Relaxed crystal structures

Zn2PN3 (Cc), relaxed in r2SCAN:
{"group": "Cc", "cell": {"a": 5.311, "b": 9.509, "c": 5.146, "beta": 106.22}, "sites": [["Zn", "4a", 0, 0.4106, 0], ["Zn", "4a", 0.001, 0.7493, -0.0053], ["P", "4a", 0.0163, 0.0804, 0.0125], ["N", "4a", 0.3316, 0.082, 0.0991], ["N", "4a", 0.8879, 0.2205, 0.0951], ["N", "4a", 0.9047, 0.9405, 0.1646]]}

Zn2AsN3 (Cmc21), relaxed in r2SCAN:
{"group": "Cmc2_1", "cell": {"a": 9.595, "b": 5.574, "c": 5.153}, "sites": [["Zn", "8b", 0.1676, 0.1597, 0.995], ["As", "4a", 0, 0.3336, 0.4809], ["N", "4a", 0, 0.3604, 0.8422], ["N", "8b", 0.1534, 0.1847, 0.3848]]}

Zn2PN3 (Imm2), relaxed in r2SCAN:
{"group": "Imm2", "cell": {"a": 9.269, "b": 2.956, "c": 4.558}, "sites": [["Zn", "4c", 0.3333, 0, 0], ["P", "2a", 0, 0, -0.0239], ["N", "2b", 0, 0.5, 0.1943], ["N", "4c", 0.1462, 0, 0.7888]]}

Zn2PN3 (Cc), relaxed in r2SCAN:
{"group": "Cc", "cell": {"a": 9.46, "b": 5.355, "c": 9.874, "beta": 89.88}, "sites": [["P", "4a", 0, 0.8508, 0], ["P", "4a", 0.1602, 0.0183, 0.249], ["Zn", "4a", 0.3305, 0.8575, 0.0078], ["Zn", "4a", 0.6694, 0.8525, 0.0042], ["Zn", "4a", 0.4923, 0.0055, 0.2564], ["Zn", "4a", 0.8276, 0.0104, 0.2566], ["N", "4a", 0.0201, 0.8718, 0.1745], ["N", "4a", 0.3017, 0.8703, 0.2084], ["N", "4a", 0.1618, 0.3063, 0.2034], ["N", "4a", 0.1394, 0.0023, 0.4218], ["N", "4a", 0.8579, 0.0011, 0.4578], ["N", "4a", 0, 0.4413, 0.4602]]}

Zn2PN3 (P63mc), relaxed in r2SCAN:
{"group": "P6_3mc", "cell": {"a": 9.186, "c": 5.153}, "sites": [["P", "6c", 0.2262, 0.7738, 0], ["Zn", "6c", 0.5563, 0.4437, 0.9883], ["Zn", "6c", 0.8852, 0.1148, -0.0104], ["N", "6c", 0.4308, 0.5692, 0.8883], ["N", "6c", 0.1328, 0.8672, 0.8749], ["N", "6c", 0.2243, 0.7757, 0.3105]]}
